Relaxed crystal structures

Ti5VSb2 (P-4m2), relaxed in r2SCAN:
{"group": "P-4m2", "cell": {"a": 5.15, "c": 5.219}, "sites": [["V", "1a", 0, 0, 0], ["Ti", "1d", 0, 0, 0.5], ["Ti", "4k", 0.248, 0.5, 0.2509], ["Sb", "2g", 0, 0.5, 0.7505]]}

Ti5ReMn2 (I4/mmm), relaxed in r2SCAN:
{"group": "I4/mmm", "cell": {"a": 6.287, "c": 6.308}, "sites": [["Ti", "8f", 0.25, 0.25, 0.25], ["Ti", "2a", 0, 0, 0], ["Re", "2b", 0, 0, 0.5], ["Mn", "4c", 0, 0.5, 0]]}

Ti5V2Re (I4/mmm), relaxed in r2SCAN:
{"group": "I4/mmm", "cell": {"a": 6.323, "c": 6.377}, "sites": [["Ti", "8f", 0.25, 0.25, 0.25], ["Ti", "2a", 0, 0, 0], ["Re", "2b", 0, 0, 0.5], ["V", "4c", 0, 0.5, 0]]}

Ti5VIr2 (P-4m2), relaxed in r2SCAN:
{"group": "P-4m2", "cell": {"a": 4.99, "c": 4.905}, "sites": [["V", "1a", 0, 0, 0], ["Ti", "1d", 0, 0, 0.5], ["Ti", "4k", 0.2493, 0.5, 0.2494], ["Ir", "2g", 0, 0.5, 0.7525]]}

Ti5AlSn2 (I4/mcm), relaxed in r2SCAN:
{"group": "I4/mcm", "cell": {"a": 10.602, "c": 5.148}, "sites": [["Ti", "4b", 0, 0.5, 0.25], ["Ti", "16k", 0.0746, 0.2182, 0], ["Al", "4a", 0, 0, 0.25], ["Sn", "8h", 0.1646, 0.6646, 0]]}

Ti5VSb2 (P-4m2), relaxed in PBEsol:
{"group": "P-4m2", "cell": {"a": 5.099, "c": 5.113}, "sites": [["V", "1a", 0, 0, 0], ["Ti", "1d", 0, 0, 0.5], ["Ti", "4k", 0.248, 0.5, 0.2469], ["Sb", "2g", 0, 0.5, 0.751]]}
